Relaxed surfaces of CdZn2Sn3N6 (Pna21)

Miller indices refer to the conventional cell with roughly a = 17.7 Å, b = 6.9 Å, c = 5.5 Å. A slab's termination, or an adsorbate's site, needn't be the most stable one. Unless it was free, the lattice is the bulk crystal's, which may come from another functional.

A (100) slab (4 Cd, 24 N, 12 Sn and 8 Zn atoms), relaxed in r2SCAN+rVV10 with the first 16 atoms held:
48
Lattice="5.5429 0 0 0 6.8504 0 0 0 30.193" pbc="T T F"
Zn 0.003 2.588 13.068
N 3.477 2.595 13.1
Sn 5.54 5.959 13.125
N 3.481 5.974 13.292
N 0.709 0.876 13.911
Sn 2.768 0.892 14.078
N 0.706 4.256 14.103
Zn 2.775 4.263 14.135
N 3.287 0.876 16.058
Cd 5.542 0.869 16.059
Sn 0.002 4.272 16.06
N 3.465 4.272 16.089
Zn 2.774 5.989 17.008
Sn 2.767 2.588 17.081
N 0.708 2.678 17.146
N 0.744 5.893 17.085
N 3.239 2.629 7.035
Cd 5.367 2.624 7.226
N 3.46 6 7.393
Sn 5.433 6.031 7.496
Sn 2.797 0.982 8.094
Zn 2.79 4.229 8.07
N 0.732 0.849 8.249
N 0.771 4.365 8.236
N 3.504 0.97 10.079
N 3.477 4.175 10.076
Zn 5.521 0.881 10.218
Sn 5.526 4.241 10.17
N 0.705 2.562 11.125
Sn 2.789 2.567 11.138
N 0.517 5.982 11.134
Cd 2.779 6.007 11.107
N 3.497 6.073 18.935
N 3.525 2.479 18.985
Sn 0.023 5.979 19.017
Zn 0.016 2.57 19.076
Sn 2.766 0.843 19.947
N 0.701 0.855 19.946
Cd 2.755 4.282 20.012
N 0.501 4.267 20.059
N 3.533 0.832 21.929
Zn 0.046 0.798 21.999
Sn 0.059 4.372 22.12
N 3.533 4.286 22.252
Zn 2.63 6.012 22.633
N 0.718 2.528 22.768
Sn 2.695 2.513 22.764
N 0.763 6.073 22.889

A (010) slab (8 Cd, 48 N, 24 Sn and 16 Zn atoms), relaxed in r2SCAN+rVV10:
96
Lattice="5.5429 0 0 0 17.7362 0 0 0 26.57" pbc="T T F"
N 3.564 12.406 7.026
N 3.272 6.253 7.127
Cd 5.409 6.433 7.238
N 0.719 8.479 7.3
N 3.55 0.381 7.403
N 0.727 2.37 7.399
N 0.726 14.299 7.352
Sn 2.717 2.172 7.493
Sn 2.669 8.103 7.493
Zn 5.398 12.539 7.514
Sn 2.719 14.135 7.468
Zn 5.416 0.621 7.662
N 3.5 3.54 8.823
Cd 2.789 11.348 8.832
Zn 2.783 5.421 8.907
Sn 0.02 3.484 8.967
N 0.751 5.395 9.027
N 3.492 9.227 9.009
Sn 0.013 9.375 8.99
N 0.539 11.36 8.993
Sn 0.022 15.321 8.979
N 3.487 15.283 9.024
Zn 2.791 17.192 9.021
N 0.749 17.246 9.089
N 0.748 14.273 10.617
N 0.524 2.495 10.726
Cd 2.784 2.489 10.722
Sn 0.015 6.428 10.67
N 3.472 6.388 10.677
N 0.713 8.39 10.711
Zn 2.781 8.358 10.738
Sn 0 12.366 10.727
Zn 2.779 14.333 10.744
N 3.491 0.343 10.755
Sn 0.005 0.51 10.768
N 3.478 12.409 10.765
N 0.718 5.354 12.277
Sn 2.779 5.411 12.376
Zn 0.014 9.416 12.365
N 3.489 9.394 12.368
N 0.701 11.375 12.405
Sn 2.782 11.352 12.381
Zn 0.012 3.441 12.451
Cd 0.013 15.283 12.458
N 3.297 15.292 12.472
Sn 2.78 17.276 12.505
N 0.722 17.432 12.509
N 3.521 3.505 12.55
N 3.521 12.373 14.02
Cd 0.013 6.415 14.112
N 3.297 6.424 14.098
Sn 2.78 8.408 14.065
N 0.722 8.564 14.061
Zn 0.012 12.309 14.119
Zn 0.014 0.548 14.205
N 3.489 0.526 14.202
N 0.701 2.507 14.165
Sn 2.782 2.484 14.189
Sn 2.779 14.28 14.194
N 0.718 14.222 14.293
Sn 0 3.498 15.843
N 3.478 3.541 15.805
Zn 2.779 5.465 15.826
N 3.491 9.211 15.815
Sn 0.005 9.378 15.802
N 0.524 11.363 15.844
Cd 2.784 11.357 15.848
Zn 2.781 17.226 15.832
Sn 0.015 15.296 15.9
N 3.472 15.256 15.893
N 0.713 17.259 15.859
N 0.748 5.405 15.953
N 3.487 6.415 17.546
Zn 2.791 8.324 17.549
N 0.749 8.378 17.481
N 0.751 14.263 17.543
N 3.492 0.359 17.561
Sn 0.013 0.507 17.58
N 0.539 2.492 17.577
Sn 0.022 6.453 17.591
Sn 0.02 12.352 17.603
Cd 2.789 2.48 17.738
N 3.5 12.408 17.747
Zn 2.783 14.289 17.663
Zn 5.416 9.489 18.908
Zn 5.398 3.671 19.056
Sn 2.719 5.267 19.102
Sn 2.717 11.041 19.077
Sn 2.669 16.971 19.077
N 0.726 5.431 19.218
N 3.55 9.249 19.167
N 0.727 11.238 19.171
Cd 5.409 15.301 19.332
N 0.719 17.347 19.27
N 3.272 15.121 19.443
N 3.564 3.537 19.544

A (100) slab (4 Cd, 24 N, 12 Sn and 8 Zn atoms), relaxed in r2SCAN+rVV10:
48
Lattice="5.5429 0 0 0 6.8504 0 0 0 30.3381" pbc="T T F"
N 3.562 0.962 7.181
N 3.463 4.201 7.264
Sn 5.422 4.227 7.467
Zn 5.378 0.881 7.675
Cd 2.777 6.076 8.135
Sn 2.822 2.5 8.204
N 0.741 2.566 8.272
N 0.561 5.967 8.279
N 3.477 2.608 10.239
Zn 5.527 2.591 10.275
Sn 5.535 5.95 10.297
N 3.484 5.969 10.405
N 0.727 0.873 11.033
Sn 2.795 0.893 11.189
N 0.718 4.253 11.248
Zn 2.792 4.26 11.243
Cd 0.005 0.866 13.198
N 3.292 0.871 13.184
Sn 0.004 4.273 13.208
N 3.47 4.275 13.222
Zn 2.783 5.989 14.137
Sn 2.776 2.587 14.205
N 0.752 5.894 14.224
N 0.716 2.674 14.279
N 3.523 2.469 16.114
Sn 0.004 6.012 16.134
N 3.487 6.099 16.059
Zn 0.011 2.563 16.201
N 0.699 0.85 17.116
Sn 2.776 0.848 17.13
Cd 2.777 4.291 17.14
N 0.521 4.297 17.154
Zn 0.021 0.834 19.095
N 3.489 0.828 19.09
Sn 0.024 4.318 19.149
N 3.498 4.299 19.305
N 0.713 2.543 19.933
Sn 2.763 2.525 20.041
N 0.706 6.033 20.099
Zn 2.756 6.016 20.063
N 3.333 2.542 22.059
Sn 0.051 5.925 22.134
N 3.512 5.991 22.066
Cd 0.006 2.651 22.203
Zn 2.606 4.306 22.663
Sn 2.651 0.802 22.871
N 0.691 0.775 23.074
N 0.79 4.387 23.157

A (310) slab (12 Cd, 72 N, 36 Sn and 24 Zn atoms), relaxed in r2SCAN+rVV10 with the first 60 atoms held:
144
Lattice="5.5429 0 0 0 27.1463 0 0 0 28.2595" pbc="T T F"
N 0.706 4.838 11.729
Zn 2.775 4.812 11.748
N 0.744 13.774 11.666
Zn 2.774 13.896 11.671
N 0.516 22.902 11.698
Cd 2.77 22.908 11.702
Zn 0.003 6.777 12.035
N 3.477 6.751 12.055
N 3.287 15.832 12.086
Cd 5.542 15.826 12.082
Zn 0.003 24.838 12.113
N 3.515 24.961 12.118
Zn 2.774 1.627 12.796
N 0.516 10.655 12.842
Cd 2.77 10.65 12.837
N 0.706 19.668 12.814
Zn 2.775 19.653 12.843
N 0.744 1.65 12.917
Sn 0.002 3.547 13.199
N 3.465 3.528 13.221
Sn 5.538 12.62 13.187
N 3.479 12.731 13.196
Sn 5.54 21.596 13.187
N 3.481 21.499 13.323
N 0.709 7.522 13.791
Sn 2.768 7.401 13.908
N 0.693 25.537 13.931
Sn 2.767 16.46 13.979
Sn 2.773 25.518 13.953
N 0.708 16.486 14.088
N 3.479 0.288 14.172
Sn 5.538 0.314 14.28
Sn 0.002 18.403 14.306
N 3.465 18.383 14.328
Sn 5.54 9.373 14.352
N 3.481 9.253 14.468
N 0.709 22.421 14.936
N 0.693 13.246 15.038
N 0.708 4.043 15.063
Sn 2.767 4.154 15.073
Sn 2.773 13.228 15.06
Sn 2.768 22.324 15.073
N 3.515 15.124 15.343
N 3.287 6.119 15.417
Cd 5.542 6.124 15.422
Zn 0.003 24.268 15.417
N 3.477 24.252 15.445
Zn 0.003 15.147 15.464
N 0.744 18.96 16.141
Zn 2.774 19.082 16.146
N 0.516 0.942 16.173
Cd 2.77 0.948 16.178
N 0.706 10.024 16.205
Zn 2.775 9.998 16.224
N 3.477 11.937 16.531
Zn 0.003 11.963 16.511
Zn 0.003 2.878 16.589
N 3.515 3.001 16.594
N 3.287 21.018 16.562
Cd 5.542 21.012 16.558
N 0.857 8.566 7.151
N 0.805 26.828 7.365
Zn 2.681 8.941 7.492
Cd 5.424 10.413 7.52
N 3.317 10.759 7.503
Zn 2.677 27.003 7.577
N 3.591 1.514 7.696
Zn 5.474 1.307 7.86
N 0.552 5.474 8.346
N 0.76 23.562 8.349
Cd 2.721 5.507 8.414
N 0.787 14.512 8.464
Sn 0.066 7.428 8.623
Zn 2.648 23.73 8.625
Sn 0.056 25.473 8.639
N 3.525 7.54 8.691
Zn 2.687 14.568 8.768
N 3.477 16.374 8.818
N 3.504 25.473 8.762
Sn 5.476 16.274 8.859
Sn 2.806 2.256 9.403
N 0.742 2.366 9.35
Sn 2.792 11.254 9.386
N 0.717 11.266 9.525
N 0.687 20.374 9.59
N 3.509 22.21 9.6
Sn 2.67 20.378 9.652
Sn 0.032 22.315 9.735
Sn 0.019 4.23 9.837
Sn 0.015 13.138 9.828
N 3.493 13.186 9.882
N 3.501 4.112 9.976
N 0.72 17.292 10.442
N 0.703 8.054 10.567
Sn 2.788 8.05 10.579
Sn 2.779 17.152 10.589
N 0.712 25.953 10.597
Sn 2.767 26.171 10.614
Cd 0.019 0.919 10.93
N 3.516 9.967 10.859
N 3.301 0.967 10.981
Zn 0.013 9.934 10.957
Zn 0.006 19.106 10.964
N 3.504 19.059 10.979
Zn 2.79 6.831 17.295
N 0.555 15.86 17.316
Cd 2.79 15.893 17.331
Zn 2.772 24.82 17.292
N 0.73 24.877 17.273
N 0.749 6.806 17.405
Sn 0.014 8.711 17.679
N 3.473 8.731 17.696
Sn 0.006 17.822 17.693
N 3.499 17.958 17.691
Sn 0.005 26.781 17.668
N 3.492 26.627 17.828
N 0.731 12.637 18.335
N 0.725 3.587 18.381
Sn 2.791 3.637 18.427
Sn 2.8 12.511 18.438
Sn 2.793 21.618 18.525
Sn 5.415 14.443 18.58
Sn 5.436 23.582 18.614
N 3.493 5.511 18.735
N 0.734 21.751 18.65
N 3.452 23.555 18.679
N 3.455 14.417 18.844
Sn 0.024 5.513 18.879
N 0.703 0.399 19.448
Sn 2.7 0.509 19.397
N 0.794 18.613 19.385
Zn 5.458 2.207 19.495
N 0.752 9.217 19.57
Sn 2.831 9.311 19.648
Sn 2.811 18.461 19.631
Zn 5.416 20.269 19.655
N 3.558 2.267 19.801
Cd 5.458 11.194 19.89
N 3.297 11.287 19.943
N 3.536 20.375 19.935
Cd 2.658 6.348 20.749
N 0.551 6.001 20.763
Zn 5.433 7.803 20.784
N 3.619 8.213 21.14

A (320) slab (16 Cd, 96 N, 48 Sn and 32 Zn atoms), relaxed in r2SCAN+rVV10:
192
Lattice="5.5429 0 0 0 40.9956 0 0 0 24.4774" pbc="T T F"
N 0.8 11.848 6.968
N 0.656 1.414 7.142
N 0.517 8.547 7.133
N 0.675 5.219 7.162
Cd 2.678 8.586 7.212
N 0.643 15.633 7.189
N 0.531 39.144 7.173
Cd 2.662 39.124 7.325
Sn 2.584 1.527 7.407
N 0.761 22.299 7.389
Sn 2.617 5.078 7.476
Zn 2.608 12.006 7.467
Sn 2.569 15.491 7.451
N 0.689 18.876 7.453
N 0.688 32.361 7.52
N 0.782 35.756 7.527
Sn 2.658 18.832 7.582
N 0.791 25.685 7.575
Sn 2.619 28.899 7.611
N 0.672 28.988 7.593
Zn 2.648 22.322 7.711
Sn 2.656 32.358 7.689
Cd 0.005 13.633 7.853
Zn 2.651 25.62 7.859
Zn 2.659 35.735 7.877
Cd 5.535 3.276 8.002
Sn 0.052 10.331 8.029
N 3.331 3.319 8.145
Sn 0.016 6.89 8.143
N 3.345 13.743 8.148
N 3.509 20.583 8.115
Zn 0.032 40.782 8.093
N 3.493 6.736 8.218
N 3.524 10.372 8.156
Zn 0.013 17.156 8.224
Sn 0.029 20.639 8.242
N 3.568 30.642 8.22
N 3.527 17.141 8.305
Sn 0.068 23.988 8.321
Sn 0.059 37.532 8.255
N 3.565 40.959 8.274
Zn 0.036 27.283 8.364
Zn 0.034 30.653 8.354
Sn 0.036 34.104 8.382
N 3.542 37.367 8.447
N 3.525 23.915 8.47
N 3.549 27.303 8.512
N 3.507 34.036 8.455
N 0.71 6.825 10.133
N 0.709 10.244 10.07
Sn 2.785 10.229 10.098
N 0.75 3.401 10.199
Zn 2.771 3.386 10.205
Zn 2.764 6.835 10.184
N 0.717 13.65 10.181
Sn 2.772 13.652 10.17
N 0.723 17.09 10.228
Sn 2.803 40.921 10.233
N 0.73 40.958 10.203
Zn 2.76 17.04 10.336
N 0.504 20.517 10.28
Cd 2.759 20.536 10.348
N 0.728 23.745 10.325
N 0.747 34.012 10.339
N 0.742 37.694 10.256
Sn 2.775 23.893 10.439
N 0.731 27.443 10.39
N 0.524 30.734 10.419
Cd 2.779 30.701 10.442
Sn 2.792 37.584 10.376
Sn 2.776 27.306 10.486
Zn 2.758 34.152 10.476
N 3.513 1.702 10.999
N 3.502 8.522 11.049
Zn 0.03 8.571 11.018
Zn 0.039 11.923 11.026
N 3.547 11.936 10.961
Sn 0.036 1.688 11.086
Sn 0.011 5.115 11.062
N 3.466 5.104 11.086
Sn 0.025 15.343 11.096
N 3.488 15.336 11.15
Sn 0.001 18.768 11.209
Zn 0.054 39.304 11.225
N 3.479 18.637 11.321
Cd 0.036 35.881 11.331
N 3.535 39.296 11.281
Zn 0.021 22.184 11.357
N 3.533 22.278 11.446
Cd 0.039 25.567 11.388
N 3.329 25.594 11.449
Sn 0.002 32.455 11.417
N 3.318 35.862 11.376
N 3.506 28.909 11.538
Sn 0.026 29.03 11.453
N 3.479 32.545 11.467
N 0.735 8.652 12.939
N 0.707 5.017 13.011
Sn 2.797 8.532 13.025
N 0.558 11.968 13.028
N 0.761 15.283 13.031
N 0.546 1.699 13.101
Cd 2.807 1.681 13.147
Sn 2.773 5.107 13.061
Cd 2.81 11.995 13.089
Zn 2.793 15.378 13.12
N 0.708 18.925 13.156
N 0.764 39.261 13.197
Sn 2.772 18.794 13.268
N 0.716 22.226 13.328
Zn 2.826 39.253 13.252
Sn 2.797 22.218 13.382
N 0.73 29.04 13.429
Sn 2.783 32.446 13.415
N 0.694 32.457 13.392
Sn 2.807 35.873 13.391
N 0.775 25.625 13.516
Zn 2.811 25.638 13.452
Zn 2.801 28.991 13.459
N 0.741 35.86 13.478
Zn 5.529 3.409 14.002
Cd 0.008 6.86 14.035
Sn 0.005 10.256 13.992
Sn 0.003 13.669 14.039
N 3.518 3.549 14.138
N 3.295 6.827 14.058
N 3.502 10.119 14.087
Cd 5.531 17.026 14.129
Zn 5.532 20.521 14.142
Sn 0.02 40.973 14.102
N 3.499 13.817 14.152
N 3.276 17.044 14.198
N 3.494 20.471 14.249
Sn 0.031 37.636 14.245
N 3.513 40.863 14.222
Sn 0.001 23.909 14.307
N 3.488 23.912 14.296
N 3.482 30.737 14.344
Zn 5.535 30.726 14.293
N 3.521 34.16 14.279
Zn 5.542 34.175 14.273
N 3.501 37.599 14.275
Sn 0.013 27.332 14.379
N 3.481 27.318 14.408
N 0.771 0.195 16.03
N 0.735 3.526 16.022
N 0.778 10.259 15.966
N 0.754 13.647 16.007
Sn 2.808 3.458 16.096
Zn 2.805 6.908 16.124
Zn 2.808 10.278 16.113
Sn 2.831 0.03 16.222
Sn 2.839 13.574 16.156
Sn 2.8 16.923 16.236
N 0.756 20.421 16.172
N 0.794 37.598 16.203
N 0.797 6.919 16.257
Zn 2.784 20.405 16.253
N 0.573 23.819 16.329
N 0.753 27.189 16.321
Sn 2.788 30.671 16.334
N 0.722 30.825 16.259
N 0.559 34.243 16.332
N 0.737 16.979 16.363
Sn 2.824 27.23 16.449
Zn 2.804 37.775 16.385
Cd 2.764 34.285 16.475
Zn 5.431 1.826 16.601
Zn 5.422 11.942 16.619
Cd 2.777 23.929 16.624
Sn 5.428 5.203 16.788
Zn 5.419 15.24 16.767
N 3.443 8.574 16.885
Sn 5.391 8.663 16.867
N 3.562 11.876 16.903
Sn 5.429 18.729 16.896
N 3.554 1.806 16.951
N 3.46 5.201 16.957
N 3.461 18.685 17.025
Sn 5.34 22.071 17.026
Zn 5.379 25.556 17.01
Sn 5.388 32.484 17.001
N 3.533 15.263 17.089
Sn 5.356 36.035 17.07
Cd 5.434 39.433 17.153
N 3.414 21.928 17.288
N 3.288 29.015 17.345
Cd 5.449 28.975 17.266
N 3.446 32.342 17.316
N 3.427 36.148 17.335
N 3.302 39.413 17.304
N 3.571 25.713 17.509

A (110) slab (8 Cd, 48 N, 24 Sn and 16 Zn atoms), relaxed in r2SCAN+rVV10:
96
Lattice="5.5429 0 0 0 19.0132 0 0 0 27.3727" pbc="T T F"
N 0.64 8.451 7.163
Sn 2.583 8.307 7.363
N 0.675 11.779 7.804
N 3.538 6.667 8.02
Sn 2.644 11.757 7.965
Zn 5.43 6.974 8.133
N 3.541 9.964 8.167
Zn 0.011 9.956 8.294
N 0.777 15.136 8.401
Zn 2.653 15.06 8.748
N 0.536 18.535 8.67
Cd 2.666 18.498 8.824
Sn 0.027 13.36 8.946
N 3.497 13.276 9.003
N 0.678 2.74 9.216
Sn 0.059 16.757 9.445
Sn 2.608 2.808 9.522
N 3.543 16.555 9.601
N 0.714 6.422 9.848
Zn 0.041 0.977 9.864
Sn 2.761 6.247 9.881
N 3.575 1.099 10.091
N 0.507 9.646 10.364
Cd 2.774 9.614 10.394
Cd 0.001 4.369 10.463
N 3.323 4.42 10.581
N 0.744 12.922 10.85
Zn 2.754 13.04 11.02
N 3.48 7.659 11.216
Sn 5.542 7.823 11.181
N 0.743 16.563 11.442
Sn 2.795 16.438 11.539
Sn 0.002 11.199 11.634
N 3.477 11.269 11.694
Sn 2.813 0.733 12.013
N 0.739 0.773 11.99
Cd 0.039 14.583 12.177
N 3.319 14.56 12.208
N 0.756 4.152 12.62
Zn 2.782 4.158 12.566
Zn 0.061 17.977 12.69
N 3.54 17.952 12.745
N 3.516 2.34 13.092
N 0.713 7.51 13.105
Zn 2.777 7.476 13.106
Sn 0.037 2.305 13.174
N 0.696 10.885 13.571
Sn 2.778 10.874 13.602
Sn 0.006 5.671 13.77
N 3.468 5.66 13.802
Sn 2.809 14.24 14.198
N 3.485 9.035 14.268
Zn 0.006 9.069 14.267
N 0.744 14.205 14.281
N 0.768 17.606 14.628
Zn 2.832 17.581 14.683
Zn 0.011 12.387 14.807
N 3.527 12.393 14.753
N 0.547 1.985 15.165
Cd 2.81 1.962 15.196
Sn 0.042 15.813 15.36
N 3.511 15.772 15.383
N 0.705 5.276 15.679
Sn 2.773 5.346 15.739
Sn 0.024 0.107 15.833
N 3.515 18.995 15.931
Sn 2.771 8.722 16.192
N 0.708 8.886 16.156
Zn 5.526 3.505 16.352
N 3.515 3.623 16.523
N 0.551 12.125 16.791
Cd 2.773 12.176 16.909
Cd 0.002 6.931 16.979
N 3.278 6.899 17.009
N 0.804 15.446 17.282
N 3.485 10.123 17.525
Sn 5.533 10.298 17.492
Zn 2.813 15.568 17.509
N 0.771 19.003 17.772
Sn 5.379 13.737 17.851
Sn 2.831 18.801 17.928
N 3.449 13.805 18.157
Sn 2.798 3.185 18.426
N 0.726 3.269 18.37
Cd 5.438 17.06 18.549
Zn 5.425 1.485 18.625
N 3.308 17.024 18.703
N 3.549 1.409 18.971
Zn 2.783 6.589 19.078
N 0.769 6.581 19.206
Zn 2.658 9.571 19.24
Sn 5.415 4.788 19.408
N 0.767 9.878 19.353
N 3.446 4.766 19.568
Sn 5.355 8.238 20.009
N 3.411 8.094 20.21

A (210) slab (8 Cd, 48 N, 24 Sn and 16 Zn atoms), relaxed in r2SCAN+rVV10 with the first 37 atoms held:
96
Lattice="5.5429 0 0 0 22.4117 0 0 0 25.5197" pbc="T T F"
N 0.706 20.429 10.811
Zn 2.775 20.408 10.836
Zn 0.003 3.223 11.156
N 3.515 3.342 11.186
Sn 2.767 17.053 11.312
N 0.708 17.056 11.423
Sn 5.54 22.243 11.561
N 0.693 13.692 11.707
Sn 2.773 13.669 11.725
N 3.481 22.121 11.675
Sn 0.002 18.891 12.02
N 3.465 18.867 12.038
N 0.706 10.301 12.207
Zn 2.775 10.272 12.221
N 3.515 15.471 12.381
Zn 0.003 15.469 12.504
Zn 2.774 6.942 12.611
N 0.744 6.94 12.734
Zn 0.003 12.14 12.894
N 3.477 12.11 12.908
N 0.693 3.544 13.078
Sn 2.773 3.521 13.095
N 0.709 0.291 13.44
Sn 0.002 8.743 13.39
N 3.465 8.72 13.408
Sn 2.768 0.168 13.554
N 3.479 5.356 13.692
Sn 5.538 5.359 13.803
N 0.744 19.07 13.93
Zn 2.774 19.189 13.959
Zn 0.003 2.004 14.279
N 3.477 1.983 14.304
N 0.516 15.779 14.46
Cd 2.77 15.775 14.454
Cd 5.542 20.998 14.747
N 0.709 12.519 14.764
N 3.287 21.003 14.753
N 0.747 2.7 7.18
Zn 2.638 2.737 7.492
N 0.677 21.734 7.745
Sn 2.653 21.691 7.855
N 3.481 4.398 8.031
Sn 5.495 4.376 7.993
N 0.64 18.528 8.02
N 3.491 1.098 8.152
Sn 0.006 1.151 8.306
Sn 2.565 18.399 8.298
N 0.787 14.844 8.396
Zn 0.011 20.167 8.843
Zn 2.599 15.024 8.856
N 3.526 20.174 8.881
N 0.517 11.615 8.998
Cd 2.676 11.68 9.06
Cd 0.017 16.705 9.141
N 3.349 16.832 9.305
N 0.668 8.333 9.421
Sn 2.634 8.267 9.663
Sn 0.053 13.497 9.682
N 3.528 13.549 9.784
N 0.713 4.676 9.873
Sn 2.772 4.783 9.922
Sn 0.022 10.119 10.232
N 0.493 1.419 10.322
N 3.497 9.972 10.283
Cd 2.766 1.412 10.386
N 3.309 6.626 10.63
Cd 5.536 6.641 10.667
Sn 2.768 12.347 14.88
Sn 5.523 17.609 15.174
N 3.466 17.783 15.221
N 0.746 8.883 15.319
Sn 2.815 8.957 15.45
N 3.492 14.066 15.743
Sn 0.014 14.203 15.726
N 0.558 5.572 15.803
Cd 2.764 5.718 16.02
Cd 5.474 10.835 15.998
N 3.308 10.824 16.075
N 0.743 2.213 16.231
Zn 5.367 7.404 16.247
Zn 2.771 2.207 16.296
N 3.553 7.579 16.693
Sn 5.325 3.983 16.808
Sn 2.795 21.18 16.792
N 0.731 21.26 16.946
N 3.395 3.878 17.056
N 0.717 17.898 17.136
Sn 5.422 0.654 17.232
Sn 2.815 17.87 17.235
N 3.451 0.631 17.313
Zn 2.683 14.8 17.414
N 0.8 14.556 17.555
Zn 5.412 19.589 17.612
N 3.52 19.678 17.9
Zn 5.446 16.174 17.981
N 3.566 16.285 18.214

A (210) slab (8 Cd, 48 N, 24 Sn and 16 Zn atoms), relaxed in r2SCAN+rVV10 with the first 37 atoms held:
96
Lattice="5.5429 0 0 0 22.4117 0 0 0 25.5197" pbc="T T F"
N 0.706 20.429 10.811
Zn 2.775 20.408 10.836
Zn 0.003 3.223 11.156
N 3.515 3.342 11.186
Sn 2.767 17.053 11.312
N 0.708 17.056 11.423
Sn 5.54 22.243 11.561
N 0.693 13.692 11.707
Sn 2.773 13.669 11.725
N 3.481 22.121 11.675
Sn 0.002 18.891 12.02
N 3.465 18.867 12.038
N 0.706 10.301 12.207
Zn 2.775 10.272 12.221
N 3.515 15.471 12.381
Zn 0.003 15.469 12.504
Zn 2.774 6.942 12.611
N 0.744 6.94 12.734
Zn 0.003 12.14 12.894
N 3.477 12.11 12.908
N 0.693 3.544 13.078
Sn 2.773 3.521 13.095
N 0.709 0.291 13.44
Sn 0.002 8.743 13.39
N 3.465 8.72 13.408
Sn 2.768 0.168 13.554
N 3.479 5.356 13.692
Sn 5.538 5.359 13.803
N 0.744 19.07 13.93
Zn 2.774 19.189 13.959
Zn 0.003 2.004 14.279
N 3.477 1.983 14.304
N 0.516 15.779 14.46
Cd 2.77 15.775 14.454
Cd 5.542 20.998 14.747
N 0.709 12.519 14.764
N 3.287 21.003 14.753
N 0.75 2.708 7.179
Zn 2.637 2.746 7.484
N 0.674 21.748 7.763
Sn 5.526 4.437 7.943
Sn 2.648 21.704 7.862
N 3.506 4.376 8.041
N 0.633 18.53 8.028
N 3.491 1.103 8.157
Sn 0.006 1.178 8.307
Sn 2.56 18.407 8.299
N 0.786 14.847 8.406
Zn 0.006 20.178 8.84
Zn 2.601 15.027 8.857
N 3.521 20.177 8.88
N 0.518 11.614 9
Cd 2.677 11.673 9.061
Cd 0.011 16.71 9.141
N 3.344 16.834 9.305
N 0.671 8.33 9.429
Sn 2.636 8.257 9.676
Sn 0.052 13.493 9.685
N 3.526 13.548 9.784
N 0.717 4.658 9.87
Sn 2.774 4.773 9.91
Sn 0.023 10.113 10.232
N 0.494 1.418 10.33
N 3.498 9.969 10.284
Cd 2.764 1.417 10.384
N 3.315 6.618 10.634
Cd 0 6.617 10.658
Sn 2.768 12.345 14.879
Sn 5.522 17.61 15.173
N 3.465 17.782 15.221
N 0.746 8.884 15.321
Sn 2.815 8.957 15.446
N 3.493 14.065 15.74
Sn 0.012 14.203 15.723
N 0.558 5.573 15.804
Cd 2.765 5.713 16.008
Cd 5.473 10.835 15.998
N 3.308 10.823 16.076
N 0.744 2.214 16.234
Zn 5.371 7.402 16.247
Zn 2.773 2.209 16.291
N 3.554 7.575 16.687
Sn 5.326 3.983 16.809
Sn 2.795 21.184 16.791
N 0.731 21.262 16.946
N 3.396 3.88 17.057
N 0.716 17.902 17.134
Sn 5.423 0.656 17.235
Sn 2.812 17.875 17.233
N 3.452 0.633 17.314
Zn 2.681 14.797 17.413
N 0.798 14.563 17.551
Zn 5.41 19.592 17.612
N 3.519 19.68 17.901
Zn 5.442 16.18 17.983
N 3.563 16.287 18.208
